Relaxed structures from a DFT study of the Al vacancy at the threading screw (c-type) dislocation in AlN (P63mc)

They can include metastable forms and reference structures, such as a clean host or a free molecule. Learned potentials proposed many of the starting structures, and made any amorphous part.

The defect in the dipole's cell (Al335N336, charge +1), relaxed in r2SCAN:
671
Lattice="17.0646 -18.8737 2.4891 20.2065 18.8737 -2.4891 0 0 9.9566" pbc="T T T"
N 26.635 11.679 -1.407
N 17.347 11.71 -1.302
N 15.772 14.422 -1.261
N 20.438 11.702 -1.181
N 23.539 11.692 -1.22
Al 14.232 9.897 -1.013
N 18.865 14.424 -1.045
N 21.978 14.408 -1.017
Al 26.668 9.876 -0.868
Al 15.807 7.226 -0.823
Al 25.125 7.178 -0.755
Al 17.343 9.904 -0.752
Al 15.772 12.59 -0.797
Al 23.559 9.883 -0.684
Al 25.108 12.576 -0.661
N 20.4 17.115 -0.745
Al 17.361 4.504 -0.566
Al 18.904 7.196 -0.649
Al 22.015 7.186 -0.627
Al 20.449 9.892 -0.642
Al 18.882 12.596 -0.587
Al 21.995 12.585 -0.551
Al 20.469 4.494 -0.484
Al 23.59 4.483 -0.548
Al 17.304 15.291 -0.432
Al 20.425 15.28 -0.345
N 34.306 1.778 -0.173
N 4.901 4.507 -0.093
Al 26.713 -0.815 0.147
Al 1.771 0.881 0.129
Al 4.877 0.883 0.112
N 7.974 4.614 0.103
Al 14.138 -0.926 0.193
Al 35.916 0.871 0.207
N 31.073 1.719 0.207
N 9.329 2.069 0.175
Al 7.928 0.931 0.26
N 32.809 4.476 0.267
Al 32.741 0.856 0.39
N 9.599 7.211 0.4
Al 15.781 -3.58 0.487
Al 25.123 -3.569 0.477
Al 6.446 3.597 0.492
N 11.16 9.901 0.539
N 11.065 -4.498 0.606
N 11.16 4.503 0.588
N 29.82 -4.494 0.666
Al 11.066 1.497 0.67
N 29.718 4.48 0.692
Al 12.672 -3.527 0.823
Al 7.979 6.351 0.808
N 12.713 7.208 0.76
Al 26.639 -6.291 0.869
Al 28.2 -3.632 0.869
Al 9.447 3.768 0.885
N 28.193 7.179 0.88
N 14.261 9.91 0.889
N 12.88 1.958 1.037
Al 31.293 3.516 0.975
N 26.633 9.87 1.032
N 7.966 -4.487 1.069
N 26.658 4.447 1.1
N 14.291 4.554 1.093
N 15.824 7.216 1.079
N 25.099 7.169 1.144
N 17.357 9.919 1.149
N 15.794 12.64 1.103
Al 11.13 -6.283 1.186
N 9.545 -1.741 1.235
N 28.284 1.647 1.193
Al 11.121 6.303 1.165
N 23.544 9.889 1.217
N 25.082 12.593 1.242
Al 9.571 -8.992 1.329
Al 29.738 -6.285 1.273
N 17.362 4.474 1.335
Al 29.778 6.27 1.293
N 18.909 7.189 1.253
N 22.008 7.177 1.275
Al 12.676 8.999 1.319
N 20.45 9.899 1.26
N 18.892 12.619 1.312
N 21.987 12.603 1.35
N 4.881 -4.476 1.366
N 20.465 4.468 1.419
N 23.574 4.455 1.356
Al 9.557 -3.623 1.524
N 6.405 -1.775 1.546
N 31.237 -1.761 1.517
N 25.16 1.73 1.512
Al 28.242 3.549 1.539
Al 28.221 8.974 1.471
Al 14.226 11.692 1.491
N 17.318 15.329 1.459
Al 8.01 -6.303 1.562
N 15.79 1.748 1.568
N 18.912 1.763 1.65
N 22.037 1.756 1.643
Al 12.712 3.679 1.555
Al 14.243 6.344 1.574
Al 26.677 6.268 1.626
Al 15.789 9.009 1.63
N 20.423 15.308 1.554
N 3.316 -1.768 1.698
N 34.324 -1.727 1.721
Al 25.108 8.97 1.719
Al 26.646 11.647 1.675
Al 31.26 -3.641 1.764
Al 29.756 0.695 1.828
Al 17.343 6.297 1.81
Al 23.568 6.278 1.846
Al 18.891 8.995 1.808
Al 22.002 8.984 1.838
Al 17.324 11.706 1.776
Al 15.731 14.415 1.819
Al 6.453 -3.611 1.932
Al 15.786 3.605 1.906
Al 25.143 3.576 1.92
Al 20.454 6.289 1.904
Al 20.436 11.689 1.894
Al 23.547 11.679 1.856
N 26.801 -1.008 2.022
N 17.333 -0.933 1.976
N 20.476 -0.93 1.951
N 23.629 -0.944 1.961
N 1.769 0.923 2.03
N 4.881 0.93 2.019
Al 18.86 14.392 2.027
Al 3.337 -3.601 2.102
N 14.117 -0.976 2.113
N 7.934 0.943 2.126
N 35.913 0.927 2.104
Al 18.902 3.597 2.059
Al 22.02 3.59 2.061
Al 21.981 14.379 2.059
N 18.895 -3.612 2.242
N 22.022 -3.612 2.243
Al 7.86 -0.884 2.239
Al 10.654 -0.714 2.211
Al 14.155 0.943 2.177
Al 26.683 0.86 2.165
Al 17.34 0.908 2.32
Al 20.467 0.906 2.339
Al 23.592 0.901 2.306
N 32.734 0.97 2.297
Al 20.404 17.069 2.332
N 18.848 -14.382 2.36
N 20.443 -6.292 2.426
N 15.766 -3.62 2.383
N 25.145 -3.616 2.371
N 30.162 -1.112 2.399
Al 1.765 -0.911 2.416
Al 4.868 -0.912 2.359
N 10.969 1.002 2.433
N 6.465 3.623 2.399
N 15.719 -14.391 2.469
N 17.304 -11.695 2.534
N 20.42 -11.679 2.495
N 18.874 -8.99 2.522
N 21.986 -8.972 2.548
N 17.326 -6.301 2.488
N 23.564 -6.291 2.513
Al 32.769 -0.907 2.466
Al 35.909 -0.911 2.453
N 23.522 -11.64 2.607
N 15.763 -9.007 2.642
Al 18.903 -1.781 2.642
Al 22.037 -1.782 2.638
N 14.188 -11.691 2.72
N 25.11 -8.978 2.725
N 14.211 -6.34 2.694
N 12.641 -3.681 2.729
N 28.256 -3.633 2.74
Al 15.762 -1.769 2.718
Al 25.188 -1.782 2.72
Al 3.333 1.78 2.703
N 9.552 3.699 2.746
N 8.025 6.33 2.709
N 26.675 -6.292 2.764
Al 6.421 1.786 2.789
Al 17.3 -15.302 2.916
Al 20.408 -15.296 2.878
N 12.64 -8.996 2.899
Al 20.453 -4.473 2.89
Al 34.374 1.771 2.88
N 31.281 3.64 2.872
N 11.076 -11.69 3.019
Al 17.343 -4.478 2.957
Al 23.566 -4.471 2.962
Al 28.415 -1.8 2.957
Al 4.899 4.487 2.982
Al 14.193 -15.314 3.107
Al 18.87 -12.599 3.052
Al 21.968 -12.584 3.088
Al 20.43 -9.884 3.109
Al 18.89 -7.182 3.065
Al 21.99 -7.17 3.083
N 11.082 -6.302 3.088
Al 9.489 1.852 3.056
N 11.162 6.282 3.067
Al 15.765 -12.604 3.164
Al 17.332 -9.901 3.154
Al 23.522 -9.861 3.217
N 9.532 -8.994 3.228
Al 15.793 -7.206 3.196
N 29.785 -6.268 3.175
Al 14.249 -4.536 3.174
Al 26.661 -4.476 3.213
Al 7.974 4.524 3.232
N 29.739 6.285 3.194
N 12.714 8.979 3.22
Al 14.226 -9.896 3.341
Al 25.092 -7.177 3.254
Al 12.728 -1.956 3.31
Al 32.88 4.518 3.314
Al 12.662 -12.601 3.415
N 9.415 -3.726 3.393
N 28.127 3.649 3.42
N 28.191 8.98 3.373
N 14.264 11.684 3.387
Al 26.637 -9.873 3.469
Al 12.679 -7.201 3.484
N 7.95 -6.333 3.463
Al 31.368 1.911 3.466
N 12.681 3.53 3.454
N 14.257 6.278 3.469
N 26.628 6.291 3.529
Al 9.567 7.195 3.47
N 15.81 8.985 3.528
Al 11.121 -9.9 3.637
Al 28.192 -7.183 3.576
N 31.28 -3.498 3.633
N 25.084 8.979 3.621
Al 11.127 9.891 3.618
N 26.627 11.667 3.577
Al 11.099 -4.51 3.673
N 29.661 1.115 3.695
Al 11.078 4.497 3.685
N 17.356 6.273 3.709
N 23.546 6.266 3.748
N 18.899 8.987 3.709
N 21.994 8.983 3.74
N 17.342 11.706 3.676
N 15.78 14.427 3.709
Al 9.564 -7.209 3.846
Al 29.725 -4.511 3.796
N 6.412 -3.579 3.842
N 10.957 -1.379 3.8
N 15.8 3.565 3.798
N 25.098 3.55 3.828
Al 29.761 4.501 3.765
N 20.451 6.274 3.804
Al 12.668 7.192 3.848
N 20.438 11.7 3.796
N 23.537 11.696 3.758
N 18.873 14.414 3.93
N 3.317 -3.573 4.002
N 26.592 0.819 4.021
N 18.902 3.572 3.957
N 22.002 3.566 3.961
Al 28.219 7.192 3.952
Al 14.228 9.888 3.967
N 21.981 14.409 3.962
N 7.885 -0.871 4.085
N 14.15 0.868 4.093
Al 28.051 1.94 4.142
Al 14.212 4.491 4.146
Al 26.66 9.871 4.114
Al 7.956 -4.596 4.184
Al 9.276 -2.054 4.216
N 17.333 0.876 4.213
N 20.455 0.877 4.237
N 23.555 0.869 4.203
Al 26.649 4.538 4.205
Al 15.784 7.194 4.155
Al 25.106 7.196 4.225
Al 17.334 9.896 4.224
Al 15.768 12.597 4.175
N 20.413 17.111 4.235
N 1.753 -0.882 4.317
N 4.853 -0.88 4.26
N 32.707 -0.866 4.346
Al 12.499 1.775 4.258
Al 18.892 7.192 4.327
Al 20.444 9.89 4.336
Al 23.553 9.889 4.295
Al 25.107 12.58 4.318
Al 4.885 -4.504 4.443
Al 30.951 -1.691 4.419
N 35.891 -0.883 4.351
Al 17.33 4.494 4.409
Al 23.564 4.488 4.43
Al 22.004 7.188 4.351
Al 18.881 12.589 4.39
Al 21.994 12.586 4.428
N 18.923 -1.81 4.542
N 22.049 -1.809 4.538
Al 20.451 4.494 4.493
Al 17.313 15.271 4.543
N 15.826 -1.825 4.614
N 25.212 -1.809 4.616
N 3.352 1.805 4.604
Al 15.731 1.802 4.589
Al 25.117 1.789 4.624
Al 20.429 15.277 4.633
Al 6.412 -1.81 4.681
N 6.496 1.808 4.691
Al 18.888 1.804 4.718
Al 22.01 1.801 4.721
N 17.296 -15.267 4.816
N 20.414 -15.264 4.78
N 20.467 -4.494 4.792
Al 3.318 -1.808 4.782
Al 34.301 -1.799 4.785
N 34.393 1.805 4.778
N 17.348 -4.507 4.857
N 23.598 -4.491 4.866
N 28.496 -1.803 4.858
N 9.677 1.858 4.913
N 4.926 4.498 4.885
N 14.181 -15.268 5.002
N 18.872 -12.581 4.952
N 21.985 -12.568 4.99
N 20.44 -9.881 5.011
N 18.895 -7.193 4.966
N 22.012 -7.18 4.985
Al 17.372 -0.885 5.046
Al 20.478 -0.886 5.024
Al 23.609 -0.886 5.023
Al 26.827 -0.912 5.042
N 15.754 -12.583 5.065
N 17.33 -9.899 5.055
N 23.552 -9.867 5.117
N 15.793 -7.23 5.096
N 14.274 -4.613 5.072
N 26.73 -4.493 5.109
N 12.921 -2.071 5.141
Al 1.795 0.882 5.107
Al 4.915 0.88 5.101
N 8.05 4.517 5.123
Al 17.287 -17.095 5.229
N 14.207 -9.887 5.241
N 25.131 -7.187 5.154
Al 14.322 -0.931 5.218
Al 8.111 0.925 5.192
Al 35.963 0.879 5.177
N 32.876 4.572 5.215
N 12.645 -12.561 5.308
Al 18.908 -3.578 5.32
Al 22.019 -3.575 5.319
N 31.483 2.004 5.303
Al 18.863 -14.397 5.437
N 26.674 -9.883 5.368
N 12.649 -7.207 5.388
Al 15.805 -3.596 5.449
Al 25.135 -3.572 5.448
Al 32.915 0.874 5.42
N 9.612 7.197 5.369
Al 15.761 -14.398 5.548
N 11.09 -9.894 5.538
N 28.245 -7.195 5.475
Al 20.447 -6.274 5.503
Al 6.47 3.58 5.486
N 11.161 9.887 5.518
Al 17.328 -11.699 5.612
Al 20.424 -11.687 5.572
Al 18.886 -8.985 5.599
Al 21.983 -8.972 5.627
Al 17.348 -6.287 5.562
Al 23.553 -6.273 5.591
N 11.088 -4.499 5.572
Al 11.188 -1.496 5.648
N 11.18 4.501 5.579
Al 23.515 -11.666 5.693
Al 15.795 -9.005 5.722
N 9.534 -7.201 5.748
N 29.823 -4.508 5.681
Al 29.824 1.315 5.723
N 29.741 4.498 5.671
N 12.71 7.195 5.746
Al 14.229 -11.682 5.793
Al 25.089 -8.979 5.802
Al 14.271 -6.347 5.787
Al 26.655 -6.281 5.832
Al 28.238 -3.539 5.783
Al 9.576 3.53 5.806
Al 8.018 6.295 5.78
Al 12.804 -3.767 5.857
N 28.191 7.199 5.854
N 14.261 9.897 5.866
Al 12.677 -8.995 5.976
N 9.37 -1.954 6.029
N 28.072 1.896 5.986
Al 31.41 3.713 6.009
N 14.279 4.49 6.029
N 26.642 9.896 6.014
Al 11.122 -11.684 6.101
N 7.955 -4.55 6.089
N 26.639 4.517 6.109
N 15.817 7.197 6.052
N 25.093 7.195 6.126
N 17.359 9.904 6.125
N 15.808 12.607 6.076
Al 11.128 -6.299 6.152
N 12.7 1.744 6.192
Al 11.118 6.284 6.156
N 18.908 7.188 6.23
N 20.451 9.899 6.238
N 23.544 9.9 6.196
N 25.092 12.606 6.218
Al 9.572 -8.994 6.304
Al 29.74 -6.287 6.267
N 4.881 -4.469 6.344
N 17.36 4.479 6.313
N 23.563 4.467 6.331
Al 29.778 6.299 6.263
N 22.005 7.184 6.253
Al 12.678 8.988 6.299
N 18.897 12.612 6.291
N 21.992 12.607 6.329
N 31.183 -1.663 6.438
N 20.463 4.474 6.396
N 17.333 15.31 6.442
Al 9.536 -3.675 6.545
N 25.14 1.745 6.524
N 15.835 1.775 6.494
Al 12.69 3.623 6.487
Al 14.238 6.302 6.529
Al 28.226 8.992 6.451
Al 14.23 11.679 6.464
N 20.431 15.307 6.533
Al 8.004 -6.341 6.564
N 6.457 -1.746 6.578
N 18.92 1.769 6.621
N 22.027 1.766 6.623
Al 28.218 3.634 6.556
Al 26.67 6.314 6.623
Al 15.787 8.995 6.604
Al 31.271 -3.558 6.651
N 3.333 -1.764 6.685
N 34.352 -1.758 6.689
Al 25.111 8.992 6.701
Al 26.668 11.683 6.653
Al 17.344 6.298 6.788
Al 23.566 6.288 6.824
Al 18.893 8.992 6.786
Al 22.004 8.989 6.816
Al 17.333 11.688 6.752
Al 23.555 11.689 6.834
Al 15.76 14.366 6.784
Al 6.459 -3.605 6.911
N 20.475 -0.926 6.928
N 23.583 -0.929 6.926
Al 15.792 3.61 6.884
Al 25.132 3.598 6.898
Al 20.454 6.293 6.882
Al 20.442 11.689 6.872
N 26.733 -0.977 6.964
N 17.369 -0.932 6.954
N 1.792 0.923 7.009
N 4.923 0.931 6.997
Al 18.905 3.601 7.033
Al 22.018 3.598 7.041
Al 18.873 14.384 7.008
Al 21.992 14.383 7.037
N 17.293 -17.069 7.129
Al 3.341 -3.598 7.084
N 14.32 -0.941 7.083
Al 26.746 0.943 7.107
N 35.949 0.924 7.079
N 8.136 0.977 7.113
N 18.903 -3.613 7.222
N 22.019 -3.611 7.222
Al 8.095 -0.944 7.178
Al 11.58 0.731 7.171
Al 14.378 0.886 7.191
N 18.864 -14.381 7.338
Al 4.906 -0.909 7.34
Al 17.373 0.91 7.293
Al 20.471 0.909 7.316
Al 23.585 0.913 7.282
N 32.882 0.889 7.304
Al 20.411 17.07 7.308
N 15.747 -14.377 7.448
N 20.447 -6.297 7.404
N 15.786 -3.622 7.355
N 25.135 -3.611 7.355
N 11.292 -0.985 7.397
Al 32.83 -0.953 7.426
Al 1.779 -0.91 7.395
Al 35.925 -0.914 7.423
N 6.486 3.619 7.383
N 17.316 -11.689 7.513
N 20.431 -11.684 7.474
N 18.881 -8.992 7.501
N 21.994 -8.984 7.528
N 17.334 -6.304 7.464
N 23.563 -6.297 7.493
Al 29.986 -0.778 7.461
N 23.545 -11.674 7.591
N 15.772 -8.997 7.622
Al 18.916 -1.781 7.626
Al 22.019 -1.78 7.617
N 29.831 0.967 7.619
N 14.21 -11.66 7.694
N 25.109 -8.998 7.702
N 14.226 -6.326 7.688
N 26.661 -6.341 7.731
N 12.697 -3.694 7.718
N 28.199 -3.725 7.679
Al 15.829 -1.785 7.739
Al 25.093 -1.761 7.663
Al 3.356 1.78 7.677
Al 6.49 1.768 7.725
N 9.606 3.683 7.712
N 8.038 6.341 7.673
Al 17.318 -15.298 7.896
Al 20.425 -15.297 7.857
N 12.645 -8.984 7.877
Al 17.352 -4.485 7.932
Al 20.454 -4.478 7.87
Al 23.554 -4.477 7.941
Al 34.417 1.765 7.88
N 31.325 3.617 7.89
Al 18.878 -12.598 8.031
N 11.088 -11.67 8.004
Al 18.894 -7.185 8.044
Al 27.842 -2.02 8.045
Al 12.76 -1.845 8.021
Al 4.91 4.48 7.963
Al 14.219 -15.291 8.07
Al 15.776 -12.593 8.141
Al 21.979 -12.595 8.07
Al 17.338 -9.897 8.135
Al 20.434 -9.889 8.089
Al 21.991 -7.178 8.061
N 11.086 -6.275 8.054
N 11.166 6.304 8.058
Al 23.529 -9.886 8.195
N 9.537 -8.973 8.207
Al 15.803 -7.2 8.183
Al 25.08 -7.204 8.232
N 29.78 -6.29 8.163
Al 26.615 -4.557 8.181
Al 14.275 -4.52 8.202
Al 31.354 1.782 8.218
Al 8 4.538 8.162
N 29.744 6.267 8.163
N 12.716 8.994 8.198
Al 14.235 -9.878 8.322
Al 9.516 1.957 8.297
Al 32.903 4.495 8.332
Al 12.696 -12.55 8.398
Al 26.638 -9.89 8.445
N 9.563 -3.524 8.445
N 12.831 3.728 8.357
N 14.297 6.334 8.43
N 28.195 8.973 8.351
N 14.265 11.691 8.362
Al 12.682 -7.189 8.458
N 7.989 -6.274 8.46
N 31.353 -3.571 8.546
N 28.233 3.499 8.458
N 26.657 6.256 8.52
Al 9.569 7.201 8.454
N 15.82 9.005 8.504
Al 11.124 -9.881 8.618
Al 28.188 -7.201 8.559
Al 11.148 4.511 8.644
N 25.094 8.972 8.6
Al 11.125 9.893 8.596
Al 11.17 -4.491 8.668
Al 29.749 -4.516 8.726
N 17.369 6.283 8.691
N 23.557 6.262 8.725
N 18.904 8.99 8.689
N 21.999 8.982 8.718
Al 9.58 -7.188 8.837
N 6.441 -3.563 8.803
N 11.286 1.385 8.772
N 25.123 3.549 8.792
N 15.832 3.579 8.794
Al 29.805 4.485 8.757
N 20.461 6.274 8.783
Al 12.684 7.208 8.815
N 18.924 3.572 8.934
N 22.022 3.566 8.941
Al 28.233 7.181 8.939
N 3.334 -3.571 8.983
N 14.356 0.872 9.04
N 26.776 0.851 9.013
Al 8.033 -4.489 9.142
N 29.418 -1.422 9.051
N 8.091 -0.867 9.096
Al 14.29 4.595 9.144
N 4.903 -0.877 9.235
N 17.389 0.877 9.194
N 20.486 0.877 9.216
N 23.61 0.87 9.179
Al 28.456 1.718 9.181
Al 12.968 2.055 9.18
Al 26.71 4.465 9.168
Al 9.738 -1.778 9.265
N 1.765 -0.883 9.296
N 32.708 -0.946 9.314
N 35.893 -0.886 9.324
Al 4.912 -4.492 9.419
N 18.903 -1.807 9.528
N 22.045 -1.804 9.52
Al 31.174 -1.956 9.604
Al 6.509 -1.802 9.597
N 15.754 -1.808 9.642
N 25.2 -1.791 9.571
N 3.322 1.806 9.578
N 6.421 1.824 9.622
Al 15.834 1.808 9.627
Al 25.203 1.794 9.562
Al 18.927 1.805 9.704
Al 22.047 1.799 9.696
N 17.307 -15.269 9.797
N 20.426 -15.263 9.757
N 17.326 -4.498 9.837
N 20.459 -4.491 9.771
N 23.591 -4.487 9.841
Al 3.346 -1.804 9.752
Al 34.328 -1.815 9.774
N 18.873 -12.579 9.932
N 18.886 -7.189 9.946
N 12.569 -1.857 9.879
N 28.234 -1.896 9.857
N 14.193 -15.278 9.974
N 15.755 -12.583 10.043
N 21.989 -12.572 9.971
N 17.322 -9.891 10.035
N 20.438 -9.881 9.99
N 22.007 -7.179 9.962
Al 17.339 -0.882 10.037
Al 20.469 -0.885 10.007
Al 23.599 -0.878 10.016
N 23.549 -9.868 10.094
N 15.769 -7.201 10.081
N 25.122 -7.192 10.133
N 14.198 -4.516 10.094
N 26.704 -4.517 10.084
Al 17.305 -17.097 10.209
N 14.203 -9.886 10.222
N 12.652 -12.579 10.3
N 26.672 -9.88 10.347
Al 18.896 -3.577 10.299
Al 22.012 -3.575 10.301
Al 18.87 -14.397 10.415
N 12.636 -7.198 10.357
Al 15.766 -14.399 10.522
N 11.089 -9.895 10.517
N 28.234 -7.192 10.458
Al 17.337 -6.279 10.545
Al 20.441 -6.272 10.482
Al 17.326 -11.695 10.59
Al 20.426 -11.687 10.55
Al 18.882 -8.983 10.578
Al 21.981 -8.971 10.604
Al 23.547 -6.272 10.57
Al 23.52 -11.666 10.664
Al 15.784 -8.99 10.701
N 9.537 -7.195 10.735
Al 14.23 -11.684 10.778
Al 25.085 -8.98 10.781
Al 14.231 -6.295 10.759
Al 12.675 -8.987 10.955
Al 11.124 -11.689 11.077
N 17.258 -17.077 12.112
